Relaxed surfaces of Rb2Ga7Te (R-3m)

Miller indices refer to the conventional cell with roughly a = 6.6 Å, c = 46.8 Å. A slab's termination, or an adsorbate's site, needn't be the most stable one. Unless it was free, the lattice is the bulk crystal's, which may come from another functional.

A (0001) slab (14 Ga, 4 Rb and 2 Te atoms), relaxed in r2SCAN+rVV10:
20
Lattice="6.5677 0 0 -3.2838 5.6878 0 0 0 27.8907" pbc="T T F"
Rb 0 0 8.02
Te 3.284 1.896 8.015
Rb 0 3.792 9.851
Ga 3.284 1.896 10.636
Ga 1.346 0.777 11.764
Ga 5.221 0.777 11.764
Ga 3.284 4.133 11.764
Ga 0 2.281 13.412
Ga -1.308 4.547 13.412
Ga 1.308 4.547 13.412
Ga 1.976 1.141 14.479
Ga 4.592 1.141 14.479
Ga 3.284 3.406 14.479
Ga 0 1.554 16.127
Ga -1.938 4.911 16.127
Ga 1.938 4.911 16.127
Ga 0 3.792 17.255
Rb 3.284 1.896 18.04
Rb 0 0 19.871
Te 0 3.792 19.875

A (11-26) slab (56 Ga, 16 Rb and 8 Te atoms), relaxed in r2SCAN+rVV10 with the first 34 atoms held:
80
Lattice="11.3755 0 0 3.7918 16.7824 0 0 0 29.6583" pbc="T T F"
Ga 4.932 8.783 12.319
Ga 3.017 10.546 12.382
Ga 7.929 5.787 12.468
Te 7.584 14.497 12.603
Rb 3.792 14.589 12.642
Ga 8.704 10.312 12.933
Ga 11.76 7.303 13.112
Ga 7.199 8.271 13.524
Ga 10.255 5.261 13.703
Rb 3.792 0.984 13.994
Te 11.376 1.077 14.033
Ga 11.03 9.787 14.169
Ga 4.567 5.027 14.254
Ga 2.652 6.79 14.317
Ga 13.271 10.801 14.6
Rb 7.584 2.7 14.723
Ga 4.932 7.758 14.729
Ga 8.34 6.53 14.93
Rb 5.688 11.588 14.935
Ga 11.376 3.487 15.058
Ga 10.62 7.498 15.341
Ga 8.704 9.261 15.404
Ga 2.241 4.501 15.49
Te 13.271 13.211 15.625
Rb 9.48 13.304 15.664
Ga 3.017 9.027 15.955
Ga 6.072 6.018 16.134
Ga 12.887 6.985 16.546
Ga 4.567 3.976 16.725
Rb 13.271 16.482 17.016
Te 9.48 16.574 17.055
Ga 5.342 8.502 17.191
Ga 10.255 3.742 17.276
Ga 8.34 5.505 17.339
Ga 13.369 9.372 7.748
Ga 4.602 7.548 8.105
Rb 3.551 3.966 8.185
Te 11.365 3.513 8.511
Rb 7.744 5.452 8.769
Ga 4.196 10.052 8.909
Ga 2.335 7.278 9.422
Ga 11.721 5.822 9.495
Ga 6.126 8.653 9.992
Ga 2.801 11.977 10.028
Ga 12.814 9.707 10.385
Ga 4.575 6.628 10.74
Te 5.627 2.368 10.983
Ga 5.187 11.073 11.042
Rb 9.313 2.432 11.224
Ga 8.266 8.248 11.155
Ga 10.142 6.47 11.268
Ga 10.68 9.162 11.572
Rb 11.111 12.79 11.808
Rb 2.021 3.83 11.916
Ga 2.578 7.878 11.927
Ga 5.672 4.775 12.007
Ga 7.23 12.065 11.957
Ga 6.042 2.223 17.702
Ga 10.693 6.41 17.731
Ga 7.6 9.513 17.651
Rb 11.25 10.458 17.742
Rb 2.16 1.498 17.85
Ga 2.591 5.126 18.086
Ga 3.129 7.818 18.39
Rb 3.958 11.856 18.434
Ga 5.005 6.04 18.503
Ga 8.084 3.215 18.617
Te 7.644 11.92 18.675
Ga 8.697 7.66 18.919
Ga 11.833 4.581 19.274
Ga 10.471 2.312 19.63
Ga 7.146 5.636 19.666
Ga 10.937 7.01 20.237
Ga 12.926 8.467 20.163
Ga 9.075 4.237 20.749
Rb 5.527 8.836 20.889
Te 13.282 10.775 21.147
Rb 9.72 10.322 21.473
Ga 8.669 6.74 21.553
Ga 11.278 4.916 21.91

A (10-11) slab (28 Ga, 8 Rb and 4 Te atoms), relaxed in r2SCAN+rVV10:
40
Lattice="6.5677 0 0 -3.2838 15.5598 0 0 0 26.3157" pbc="T T F"
Ga 3.284 15.174 8.028
Rb 3.284 3.967 8.247
Ga 0 2.434 8.459
Ga 2.057 0.659 9.01
Ga 4.511 0.659 9.01
Ga 0 12.193 9.312
Ga -2.006 13.565 9.64
Ga 2.006 13.565 9.64
Te 0 9.702 9.738
Rb 0 6.18 9.876
Ga 1.304 2.338 10.871
Ga 5.263 2.338 10.871
Rb 3.284 9.786 11.114
Ga -1.316 15.302 11.443
Ga 1.316 15.302 11.443
Te 3.284 6.119 11.466
Ga 3.284 3.499 11.903
Ga 3.284 13.654 12.056
Ga 0 0.883 12.604
Rb 0 11.695 12.919
Rb 0 4.558 13.396
Ga 0 15.37 13.712
Ga 3.284 2.598 14.26
Ga 3.284 12.754 14.413
Ga 1.316 0.951 14.873
Ga 5.252 0.951 14.873
Te 3.284 10.134 14.85
Rb 3.284 6.467 15.202
Ga -1.304 13.914 15.445
Ga 1.304 13.914 15.445
Rb 0 10.073 16.44
Te 0 6.551 16.578
Ga 2.006 2.688 16.676
Ga 4.562 2.688 16.676
Ga 0 4.06 17.004
Ga 1.227 0.034 17.306
Ga 5.341 0.034 17.306
Ga 0 13.819 17.857
Rb 3.284 12.286 18.068
Ga 3.284 1.079 18.288

A (21-31) slab (70 Ga, 20 Rb and 10 Te atoms), relaxed in r2SCAN+rVV10 with the first 42 atoms held:
100
Lattice="15.9026 0 0 -4.0686 16.8934 0 0 0 28.7456" pbc="T T F"
Ga 13.764 6.636 12.245
Ga -1.93 10.257 12.206
Ga -1.588 15.925 12.417
Rb 6.012 15.491 12.503
Ga -0.574 4.71 12.627
Ga 11.867 14.598 12.68
Te 2.56 14.66 12.668
Ga 0.57 7.043 12.809
Ga 0.017 14.047 12.789
Rb 8.726 12.315 13.133
Ga 1.926 1.508 13.295
Ga 12.62 4.549 13.303
Rb 1.752 10.635 13.465
Ga 10.461 8.903 13.809
Ga 9.908 15.908 13.79
Te 7.917 8.29 13.93
Ga -1.389 8.352 13.918
Ga 15.12 1.347 13.971
Rb 4.466 7.459 14.095
Ga 12.066 7.025 14.181
Ga 12.408 12.693 14.392
Ga -3.286 16.314 14.353
Ga 1.124 5.088 14.565
Rb 8.724 4.654 14.651
Te 5.273 3.823 14.815
Ga 14.579 3.762 14.828
Ga -1.93 10.766 14.774
Ga 2.729 3.211 14.937
Ga -0.786 13.099 14.956
Rb 11.438 1.478 15.28
Ga 0.57 7.565 15.443
Ga 11.264 10.605 15.45
Rb 0.396 16.692 15.613
Ga 12.62 5.071 15.937
Ga 9.105 14.959 15.956
Ga 13.764 7.404 16.119
Te 6.561 14.347 16.078
Ga -2.745 14.408 16.065
Rb 3.11 13.516 16.242
Ga 10.71 13.082 16.328
Ga 15.12 1.856 16.54
Ga -0.574 5.477 16.501
Ga 12.101 11.734 7.37
Ga -0.448 11.983 8.358
Ga -2.235 10.069 8.554
Ga 11.217 9.174 8.994
Ga -2.651 13.079 9.403
Rb 0.349 15.289 9.356
Rb 3.154 11.861 9.719
Ga 10.91 11.662 9.773
Ga 9.126 13.361 9.957
Te 6.63 12.867 10.133
Ga -0.278 9.957 10.18
Ga 15.529 0.527 10.275
Rb 7.59 9.448 10.306
Ga -3.088 15.333 10.349
Ga 13.305 8.374 10.522
Ga 2.235 1.084 10.591
Te 3.951 8.39 10.636
Ga 1.421 8.365 10.913
Rb 10.305 6.187 11.049
Ga -0.795 12.322 11.134
Ga 9.996 15.409 11.055
Rb 2.999 4.696 11.38
Ga 11.356 9.831 11.673
Ga 0.057 2.495 11.754
Ga 12.436 12.254 11.798
Ga 13.575 0.903 11.919
Te 9.309 2.304 11.937
Ga 11.824 2.602 12.031
Rb 5.817 1.316 12.237
Rb 7.374 10.798 16.508
Ga 1.366 9.511 16.715
Te 3.881 9.809 16.809
Ga -0.385 11.211 16.826
Ga -3.315 16.753 16.947
Ga 13.134 9.619 16.991
Ga 1.834 2.282 17.073
Rb 10.191 7.417 17.365
Ga 9.917 16.684 17.612
Rb 2.885 5.926 17.697
Ga -0.874 13.598 17.691
Ga 11.769 3.748 17.833
Te 9.239 3.723 18.11
Ga -0.114 3.74 18.224
Ga 10.955 11.029 18.154
Rb 5.6 2.666 18.44
Ga 12.21 13.674 18.396
Ga -2.339 11.586 18.47
Ga 13.468 2.156 18.566
Te 2.492 16.14 18.612
Ga -0.005 15.646 18.789
Rb 10.037 0.253 19.026
Ga 2.28 0.451 18.972
Ga 11.773 15.928 19.343
Rb 8.773 13.718 19.389
Ga 1.974 2.939 19.751
Ga -0.477 2.045 20.191
Ga 13.638 0.13 20.388
Ga 1.089 0.379 21.376

A (12-32) slab (70 Ga, 20 Rb and 10 Te atoms), relaxed in r2SCAN+rVV10 with the first 36 atoms held:
100
Lattice="17.3764 0 0 -7.447 15.5102 0 0 0 26.3244" pbc="T T F"
Ga 4.965 11.719 11.268
Te 8.688 5.406 11.402
Ga -1.975 12.813 11.402
Ga 3.95 1.659 11.512
Rb 8.688 8.945 11.731
Ga 7.166 12.777 11.792
Ga -3.975 14.43 11.812
Ga 6.449 15.478 11.904
Rb 12.412 3.584 11.953
Ga 1.736 14.391 12.231
Ga -1.736 15.437 12.338
Rb -4.965 10.734 12.616
Ga -6.449 14.351 12.665
Ga 0.281 1.541 12.777
Rb -1.241 5.374 12.838
Ga 3.975 15.399 12.757
Ga 3.497 12.66 13.057
Ga 9.422 1.505 13.167
Te -1.241 8.912 13.167
Ga 2.482 2.599 13.301
Ga -1.241 11.52 13.409
Te 2.482 5.208 13.543
Ga 9.196 12.615 13.542
Ga 15.12 1.46 13.652
Rb 2.482 8.746 13.871
Ga 0.96 12.579 13.932
Ga 7.195 14.231 13.952
Ga 0.243 15.279 14.045
Rb 6.206 3.385 14.093
Ga -4.47 14.192 14.372
Ga 9.435 15.239 14.478
Rb 6.206 10.536 14.757
Ga 4.721 14.152 14.806
Ga 11.452 1.343 14.918
Ga -2.231 15.2 14.898
Rb 9.929 5.175 14.979
Ga -6.192 14.159 8.243
Ga 12.473 1.833 8.342
Ga -2.135 15.264 8.339
Ga 7.736 0.864 8.468
Rb 7.352 11.211 8.512
Ga 5.934 14.938 8.479
Rb 11.205 5.599 8.61
Ga -1.288 12.762 8.609
Ga 4.477 2.251 8.78
Te 11.127 9.357 9.105
Ga 10.11 1.901 9.228
Ga 14.407 3.052 9.289
Te -2.457 5.563 9.446
Ga 11.374 11.868 9.411
Ga 4.264 13.24 9.376
Rb -2.613 9.246 9.525
Ga -3.763 13.2 9.487
Ga 2.853 0.276 9.589
Ga 2.158 14.608 9.573
Rb 1.08 3.712 9.853
Ga 7.962 14.641 9.888
Ga 11.817 0.293 10.308
Ga -0.25 14.509 10.428
Ga 0.377 0.112 10.516
Rb 1.446 11.01 10.467
Ga 6.383 1.734 10.602
Rb 5.146 5.5 10.723
Ga 9.654 12.952 10.899
Ga 15.666 1.654 10.964
Ga 8.611 2.791 11.119
Te 4.992 9.117 11.147
Te 9.845 8.783 15.168
Ga -2.747 12.474 15.182
Ga 3.159 1.304 15.355
Ga 13.633 2.459 15.411
Te 13.599 5.05 15.561
Ga 9.997 11.371 15.67
Ga 2.928 12.454 15.726
Ga 8.983 1.15 15.818
Rb -3.972 8.65 15.974
Rb -0.15 3.066 16.226
Ga -5.117 12.394 16.225
Ga 0.872 14.01 16.242
Ga 6.743 13.773 16.342
Ga -5.97 15.063 16.385
Rb 0.178 10.36 16.848
Ga 3.188 14.983 16.813
Ga -1.454 13.752 17.036
Ga 9.023 14.891 17.138
Ga 14.443 0.871 17.181
Ga 5.011 0.951 17.171
Ga 7.187 2.162 17.184
Rb 3.888 4.85 17.193
Te 3.714 8.548 17.255
Ga 4.196 11.068 17.41
Ga 8.497 12.291 17.458
Te 7.522 4.669 17.631
Ga -3.091 11.813 17.844
Rb 7.428 8.493 18.035
Ga 2.582 1.248 18.1
Rb 11.314 2.964 18.145
Ga -3.879 14.27 18.051
Ga 5.244 14.736 18.157
Ga 6.135 12.299 18.347

A (12-32) slab (70 Ga, 20 Rb and 10 Te atoms), relaxed in r2SCAN+rVV10 with the first 42 atoms held:
100
Lattice="17.3764 0 0 -7.447 15.5102 0 0 0 28.8501" pbc="T T F"
Ga 1.736 14.391 12.231
Ga -1.736 15.437 12.338
Rb -4.965 10.734 12.616
Ga -6.449 14.351 12.665
Ga 0.281 1.541 12.777
Rb -1.241 5.374 12.838
Ga 3.975 15.399 12.757
Ga 3.497 12.66 13.057
Ga 9.422 1.505 13.167
Te -1.241 8.912 13.167
Ga 2.482 2.599 13.301
Ga -1.241 11.52 13.409
Te 2.482 5.208 13.543
Ga 9.196 12.615 13.542
Ga 15.12 1.46 13.652
Rb 2.482 8.746 13.871
Ga 0.96 12.579 13.932
Ga 7.195 14.231 13.952
Ga 0.243 15.279 14.045
Rb 6.206 3.385 14.093
Ga -4.47 14.192 14.372
Ga 9.435 15.239 14.478
Rb 6.206 10.536 14.757
Ga 4.721 14.152 14.806
Ga 11.452 1.343 14.918
Ga -2.231 15.2 14.898
Rb 9.929 5.175 14.979
Ga -2.708 12.461 15.198
Ga 3.216 1.306 15.308
Te 9.929 8.714 15.307
Ga 13.653 2.401 15.441
Ga 9.929 11.322 15.549
Te 13.653 5.009 15.683
Ga 2.99 12.416 15.683
Ga 8.914 1.261 15.793
Rb -3.724 8.547 16.012
Ga -5.246 12.38 16.073
Ga 0.99 14.033 16.093
Rb 0 3.187 16.234
Ga -5.963 15.08 16.185
Ga 6.701 13.994 16.512
Ga 3.229 15.04 16.619
Ga -3.611 14.661 7.341
Ga 5.811 0.135 8.672
Ga -1.341 13.046 8.744
Ga 4.376 2.314 8.792
Te 11.44 9.267 9.384
Ga 2.797 0.291 9.554
Rb -2.478 9.748 9.57
Ga 11.499 11.783 9.563
Ga -3.84 13.188 9.571
Rb 1.357 3.65 9.99
Ga 8.084 14.944 10.32
Ga 0.501 0.244 10.509
Rb 1.406 11.186 10.531
Ga -0.06 14.612 10.517
Ga 6.39 1.731 10.556
Rb 5.3 5.494 10.608
Ga 9.712 12.966 10.819
Ga 15.598 2.031 11.005
Te 4.823 9.155 11.129
Ga -1.932 12.916 11.447
Ga 3.973 1.654 11.497
Ga 8.317 2.9 11.466
Rb 8.56 9.092 11.471
Te 8.819 5.38 11.573
Ga 5.198 11.616 11.62
Ga 7.271 12.92 11.699
Ga -4.04 14.497 11.797
Ga 13.721 0.104 11.906
Rb 12.225 3.514 11.964
Rb 0.187 10.407 16.886
Ga -1.309 13.817 16.944
Ga 9.005 14.934 17.053
Ga 5.141 1.001 17.151
Ga 7.213 2.305 17.23
Te 3.592 8.542 17.277
Ga 14.344 1.005 17.403
Rb 3.852 4.829 17.379
Ga 4.095 11.021 17.384
Ga 8.439 12.267 17.353
Te 7.589 4.766 17.721
Ga -3.186 11.89 17.846
Ga 2.699 0.955 18.031
Rb 7.112 8.427 18.242
Rb 11.005 2.735 18.319
Ga 6.022 12.19 18.294
Ga -5.466 13.677 18.341
Ga 5.025 14.819 18.333
Ga -3.12 14.488 18.53
Rb 11.055 10.271 18.86
Ga 16.252 0.733 19.279
Ga 0.912 2.138 19.287
Rb 14.89 4.174 19.28
Ga 9.615 13.63 19.296
Te 0.971 4.654 19.467
Ga 13.753 0.875 20.106
Ga 8.036 11.608 20.058
Ga 6.6 13.786 20.178
Ga 8.575 14.771 21.509

A (21-34) slab (70 Ga, 20 Rb and 10 Te atoms), relaxed in r2SCAN+rVV10 with the first 46 atoms held:
100
Lattice="15.9026 0 0 2.7124 17.1634 0 0 0 28.3995" pbc="T T F"
Ga 11.817 3.159 11.979
Ga 16.685 9.173 11.995
Ga 3.282 14.275 11.978
Ga 12.62 0.804 12.195
Ga 15.12 5.906 12.177
Ga 4.085 11.92 12.193
Ga 15.87 3.52 12.409
Ga 1.926 5.236 12.363
Te 9.274 3.561 12.457
Ga 16.476 13.978 12.606
Rb 4.464 8.091 12.741
Ga 3.837 16.757 12.842
Rb 5.822 4.106 13.106
Rb 11.436 17.041 13.18
Ga 13.422 4.391 13.444
Rb 12.795 13.057 13.545
Ga 16.685 7.169 13.68
Te 5.273 0.423 13.829
Ga 14.579 0.464 13.877
Ga 15.333 15.912 13.923
Ga 1.926 3.181 14.091
Ga 13.174 9.227 14.093
Ga 18.041 15.242 14.108
Ga 2.729 0.825 14.307
Ga 13.977 6.872 14.308
Ga 16.476 11.974 14.291
Ga 17.226 9.589 14.523
Ga 3.282 11.304 14.476
Te 10.63 9.629 14.571
Ga 15.12 2.883 14.719
Rb 5.82 14.159 14.855
Ga 2.48 5.662 14.955
Rb 7.179 10.175 15.219
Rb 10.08 5.946 15.294
Ga 14.778 10.459 15.558
Rb 11.438 1.962 15.658
Ga 2.139 13.238 15.794
Te 6.629 6.492 15.942
Ga 13.977 4.817 16.037
Ga 15.936 6.532 15.99
Ga 0.783 4.147 16.222
Ga 3.282 9.249 16.205
Ga 14.53 15.296 16.207
Ga 15.12 0.879 16.405
Ga 4.085 6.894 16.42
Ga 15.333 12.941 16.422
Ga 14.858 11.392 7.403
Ga 2.147 10.326 7.92
Ga 15.738 9.208 8.437
Rb 5.301 8.759 8.697
Rb 4.318 13.041 8.665
Ga 13.233 9.306 9.248
Ga 16.674 12.168 9.248
Te 5.219 5.342 9.765
Ga 1.825 8.326 9.764
Ga 14.062 11.703 9.953
Ga 17.294 14.402 10.147
Ga 3.539 16.311 10.127
Ga 2.919 6.209 10.333
Ga 13.135 13.96 10.338
Ga 16.779 16.837 10.308
Ga 15.087 7.739 10.496
Rb 3.108 2.175 10.681
Ga 2.422 10.699 10.714
Te 10.68 14.442 10.839
Rb 10.233 10.926 11.039
Rb 7.193 15.018 11.29
Ga 14.815 15.527 11.273
Te 6.564 11.32 11.425
Ga 15.502 1.261 11.53
Rb 11.545 6.892 11.522
Ga 15.964 11.614 11.738
Ga 14.041 9.803 11.833
Ga 1.862 0.25 16.567
Ga 2.651 15.601 16.661
Rb 4.358 3.16 16.877
Ga 16.303 8.792 16.869
Te 12.051 15.896 16.974
Ga 3.799 11.689 17.126
Rb 11.422 12.198 17.109
Rb 8.382 16.29 17.361
Te 7.935 12.774 17.56
Rb 12.795 7.877 17.718
Ga 16.193 16.517 17.685
Ga 0.816 2.313 17.904
Ga 12.983 3.843 18.067
Ga 1.836 10.379 18.092
Ga 5.48 13.256 18.062
Ga 15.076 10.905 18.272
Ga 17.224 12.814 18.252
Ga 4.553 15.513 18.447
Ga 14.077 1.727 18.635
Te 10.684 4.71 18.634
Ga 2.67 0.747 19.152
Ga 17.843 15.048 19.152
Rb 10.602 1.294 19.702
Rb 14.297 14.175 19.735
Ga 0.165 0.845 19.962
Ga 16.468 16.89 20.479
Ga 3.757 15.824 20.997

A (11-20) slab (56 Ga, 16 Rb and 8 Te atoms), relaxed in r2SCAN+rVV10 with the first 32 atoms held:
80
Lattice="11.3755 0 0 3.7918 15.4439 0 0 0 29.7008" pbc="T T F"
Ga 9.095 0.526 13.209
Ga 1.55 2.173 13.209
Ga 3.792 3.275 13.209
Rb 7.584 4.131 13.209
Te 3.792 5.895 13.209
Rb 11.376 5.995 13.209
Rb 3.792 9.449 13.209
Te 11.376 9.549 13.209
Rb 7.584 11.313 13.209
Ga 11.376 12.168 13.209
Ga 13.617 13.27 13.209
Ga 6.072 14.918 13.209
Ga 6.828 0.526 14.518
Ga 8.34 14.918 14.518
Ga 10.6 2.173 14.551
Ga 4.567 13.27 14.551
Ga 4.913 2.173 15.15
Ga 10.255 13.27 15.15
Ga 1.14 0.526 15.183
Ga 14.027 14.918 15.183
Ga 3.408 0.526 16.492
Ga 7.238 2.173 16.492
Ga 9.48 3.275 16.492
Rb 1.896 4.131 16.492
Te 9.48 5.895 16.492
Rb 5.688 5.995 16.492
Rb 9.48 9.449 16.492
Te 5.688 9.549 16.492
Rb 13.271 11.313 16.492
Ga 5.688 12.168 16.492
Ga 7.929 13.27 16.492
Ga 11.76 14.918 16.492
Ga 6.783 0.587 8.061
Ga 8.385 14.857 8.061
Ga 4.765 2.363 8.419
Ga 10.402 13.081 8.419
Ga 3.254 0.572 9.797
Ga 11.914 14.872 9.797
Rb 5.916 5.848 9.862
Rb 9.251 9.595 9.862
Ga 7.128 2.196 9.959
Rb 1.79 4.05 10.021
Rb 13.377 11.394 10.021
Ga 8.039 13.248 9.959
Te 9.623 5.897 10.071
Te 5.544 9.547 10.071
Ga 9.231 3.396 10.356
Ga 5.936 12.048 10.356
Ga 1.182 0.493 11.093
Ga 13.986 14.951 11.093
Ga 4.873 2.118 11.248
Ga 10.295 13.326 11.248
Ga 6.862 0.481 11.865
Ga 10.682 2.085 11.859
Ga 4.485 13.359 11.859
Ga 8.306 14.963 11.865
Ga 1.174 0.481 17.836
Ga 4.995 2.085 17.842
Ga 10.173 13.359 17.842
Ga 13.994 14.963 17.836
Ga 10.561 2.118 18.453
Ga 4.607 13.326 18.453
Ga 6.869 0.493 18.608
Ga 8.298 14.951 18.608
Ga 3.543 3.396 19.345
Ga 11.624 12.048 19.345
Te 3.935 5.897 19.629
Te 11.232 9.547 19.629
Ga 1.44 2.196 19.742
Rb 7.478 4.05 19.679
Rb 7.689 11.394 19.679
Ga 13.727 13.248 19.742
Rb 11.604 5.848 19.838
Rb 3.564 9.595 19.838
Ga 8.942 0.572 19.904
Ga 6.226 14.872 19.904
Ga 10.453 2.363 21.282
Ga 4.715 13.081 21.282
Ga 1.095 0.587 21.64
Ga 14.072 14.857 21.64

A (11-23) slab (56 Ga, 16 Rb and 8 Te atoms), relaxed in r2SCAN+rVV10 with the first 30 atoms held:
80
Lattice="11.3755 0 0 -1.8959 15.7891 0 0 0 29.6178" pbc="T T F"
Rb 1.896 9.016 12.344
Ga 8.704 15.462 12.342
Ga 5.688 9.853 12.522
Ga 7.929 10.931 12.751
Ga 0.384 12.543 13.094
Ga 7.199 13.572 13.312
Ga -0.345 15.183 13.655
Ga 3.792 0.472 13.884
Rb 7.584 1.309 14.062
Ga -1.121 10.652 14.064
Te 3.792 3.034 14.429
Rb 0 3.132 14.45
Ga 2.652 12.271 14.374
Ga 4.567 10.528 14.649
Ga 4.932 13.299 14.593
Ga 8.34 12.132 15.025
Ga 8.704 14.904 14.968
Rb 3.792 6.51 15.168
Te 0 6.608 15.189
Ga -0.756 13.161 15.244
Rb 7.584 8.333 15.556
Ga 3.017 14.779 15.554
Ga 0 9.17 15.734
Ga 2.241 10.248 15.963
Ga 6.072 11.86 16.306
Ga 1.512 12.889 16.524
Ga 5.342 14.5 16.867
Ga 7.584 15.578 17.096
Rb 1.896 0.626 17.274
Ga 4.567 9.969 17.276
Ga 5.519 15.046 7.696
Ga 4.716 11.701 8.096
Ga 3.29 13.901 8.333
Rb 3.439 8.379 8.645
Ga 4.79 0.626 9.122
Te -0.116 8.034 9.14
Rb 7.725 9.792 9.221
Ga 2.353 11.789 9.472
Ga 0.278 10.473 9.711
Ga 6.107 13.27 9.682
Ga 1.398 14.36 10.04
Ga 5.172 15.786 10.275
Rb 1.739 1.922 10.898
Ga 4.578 11.425 10.869
Ga 8.223 13.067 10.968
Ga 9.088 1.153 11.064
Rb 5.883 3.671 11.175
Ga -0.748 14.059 11.24
Te 9.56 3.63 11.384
Ga -1.237 11.379 11.439
Te 5.547 7.309 11.795
Ga 2.615 12.862 11.832
Ga 2.997 15.553 11.766
Ga 4.987 13.836 12.018
Rb 9.335 7.139 12.102
Rb 5.833 2.504 17.516
Ga 8.284 11.596 17.6
Te 9.62 2.333 17.822
Ga -0.719 12.57 17.786
Ga -1.101 9.878 17.852
Te 5.608 6.012 18.234
Ga 3.133 14.052 18.179
Rb 9.285 5.971 18.442
Ga 2.644 11.372 18.378
Ga 6.079 8.49 18.554
Ga 5.048 12.365 18.649
Rb 2.053 7.721 18.719
Ga 8.694 14.007 18.749
Ga 8.1 9.645 19.342
Ga 0.498 11.072 19.578
Ga 7.165 12.162 19.936
Ga 1.618 14.958 19.907
Ga -0.457 13.643 20.146
Rb 5.546 15.639 20.397
Te 3.907 1.608 20.477
Ga -0.998 9.017 20.496
Rb 0.353 1.263 20.972
Ga 9.982 11.53 21.285
Ga 8.555 13.73 21.522
Ga 7.752 10.385 21.922

A (02-21) slab (56 Ga, 16 Rb and 8 Te atoms), relaxed in r2SCAN+rVV10 with the first 32 atoms held:
80
Lattice="6.5677 0 0 -3.2838 30.9459 0 0 0 29.0318" pbc="T T F"
Ga -1.343 28.476 12.19
Ga 1.343 28.476 12.19
Ga 0 18.452 12.351
Te 0 21.066 12.512
Ga 3.284 15.684 12.566
Rb 0 24.613 12.729
Rb 3.284 5.636 13.464
Ga 0 14.565 13.627
Te 3.284 9.183 13.682
Ga 3.284 11.797 13.842
Ga 1.941 1.773 14.004
Ga 4.627 1.773 14.004
Ga -1.975 30.003 14.202
Ga 1.975 30.003 14.202
Rb 3.284 19.19 14.296
Ga 0 17.215 14.521
Ga 0 28.333 14.511
Rb 3.284 26.358 14.736
Ga 1.975 15.545 14.829
Ga 4.593 15.545 14.829
Ga -1.343 12.828 15.028
Ga 1.343 12.828 15.028
Ga 0 2.805 15.19
Ga 3.284 0.037 15.405
Te 0 5.419 15.35
Rb 0 8.966 15.568
Rb 0 20.934 16.302
Te 0 24.481 16.52
Ga 3.284 29.864 16.466
Ga 0 27.096 16.681
Ga -1.343 17.072 16.842
Ga 1.343 17.072 16.842
Ga 3.284 15.202 7.93
Te 0 9.471 8.839
Ga 0 11.988 8.787
Ga 3.284 17.919 8.752
Rb 0 19.489 8.822
Ga -1.227 16.106 9.047
Ga 1.227 16.106 9.047
Ga 1.986 13.377 9.263
Ga 4.582 13.377 9.263
Rb 3.284 9.876 9.867
Rb 3.284 21.167 10.945
Ga 0 30.291 10.866
Ga 1.987 17.465 11.157
Ga 4.58 17.465 11.157
Te 3.284 24.684 11.249
Ga -1.287 14.811 11.307
Ga 1.287 14.811 11.307
Rb 0 3.636 11.446
Ga 3.284 27.174 11.466
Ga 3.284 2.12 11.595
Ga 3.284 13.102 11.667
Ga 1.227 0.31 11.928
Ga 5.341 0.31 11.928
Rb 0 11.011 12.237
Rb 3.284 3.591 16.795
Ga 2.057 14.291 17.104
Ga 4.511 14.291 17.104
Ga 0 1.5 17.365
Ga 0 12.482 17.436
Rb 3.284 10.966 17.586
Ga 3.284 18.373 17.566
Ga -1.287 30.736 17.724
Ga 1.287 30.736 17.724
Te 3.284 20.864 17.783
Ga -1.987 28.082 17.875
Ga 1.987 28.082 17.875
Rb 3.284 24.381 18.087
Ga 0 15.257 18.166
Rb 0 4.725 19.165
Ga 1.298 1.225 19.768
Ga 5.27 1.225 19.768
Ga -1.227 29.441 19.985
Ga 1.227 29.441 19.985
Ga 3.284 2.614 20.244
Te 3.284 5.131 20.193
Rb 0 26.059 20.21
Ga 3.284 27.629 20.28
Ga 3.284 30.345 21.102

A (11-26) slab (56 Ga, 16 Rb and 8 Te atoms), relaxed in r2SCAN+rVV10 with the first 34 atoms held:
80
Lattice="11.3755 0 0 3.7918 16.7824 0 0 0 28.3993" pbc="T T F"
Te 5.688 2.362 11.893
Ga 5.342 11.072 12.028
Ga 10.255 6.312 12.113
Ga 8.34 8.075 12.177
Ga 7.584 12.086 12.46
Rb 1.896 3.985 12.583
Ga 10.62 9.043 12.588
Ga 2.652 7.815 12.789
Rb 11.376 12.874 12.794
Ga 5.688 4.772 12.918
Ga 4.932 8.783 13.201
Ga 7.929 5.787 13.349
Ga 3.017 10.546 13.264
Te 7.584 14.497 13.485
Rb 3.792 14.589 13.524
Ga 8.704 10.312 13.815
Ga 11.76 7.303 13.994
Ga 7.199 8.271 14.405
Ga 10.255 5.261 14.585
Rb 3.792 0.984 14.875
Te 11.376 1.077 14.915
Ga 4.567 5.027 15.135
Ga 11.03 9.787 15.05
Ga 2.652 6.79 15.199
Ga 13.271 10.801 15.481
Rb 7.584 2.7 15.605
Ga 4.932 7.758 15.61
Ga 8.34 6.53 15.811
Rb 5.688 11.588 15.816
Ga 11.376 3.487 15.94
Ga 10.62 7.498 16.223
Ga 8.704 9.261 16.286
Ga 2.241 4.501 16.371
Te 13.271 13.211 16.507
Ga 12.498 10.636 8.459
Rb 3.485 3.982 8.911
Ga 4.891 7.388 8.916
Ga 3.087 9.243 8.921
Ga 10.818 12.488 9.119
Ga 5.433 10.463 9.227
Te 11.358 3.442 9.313
Ga 10.09 7.819 9.323
Ga 8.033 9.33 9.438
Rb 7.777 5.128 9.655
Ga 13.036 13.239 9.914
Rb 5.6 14.074 9.923
Ga 11.573 5.914 9.964
Ga 10.666 10.099 10.234
Ga 8.72 11.761 10.23
Ga 2.351 7.141 10.292
Te 13.616 15.666 10.484
Ga 3.231 11.426 10.638
Rb 9.916 15.796 10.654
Ga 6.126 8.611 11.002
Ga 12.939 9.533 11.268
Ga 4.608 6.566 11.517
Rb 9.428 2.148 12.02
Rb 9.531 13.426 16.379
Ga 2.976 9.007 16.882
Ga 6.02 6.04 17.132
Ga 12.833 6.963 17.397
Rb 12.835 16.559 17.746
Ga 4.353 4.148 17.762
Te 9.135 16.69 17.916
Ga 5.233 8.432 18.107
Ga 10.24 3.812 18.169
Ga 8.293 5.475 18.166
Ga 7.386 9.66 18.436
Rb 1.984 1.5 18.476
Ga 5.924 2.334 18.485
Rb 11.182 10.445 18.744
Ga 10.926 6.243 18.962
Ga 8.87 7.755 19.076
Te 7.601 12.132 19.086
Ga 2.15 5.111 19.172
Ga 8.142 3.085 19.28
Ga 4.497 6.331 19.478
Ga 2.693 8.185 19.483
Rb 4.099 11.591 19.488
Ga 6.461 4.938 19.94
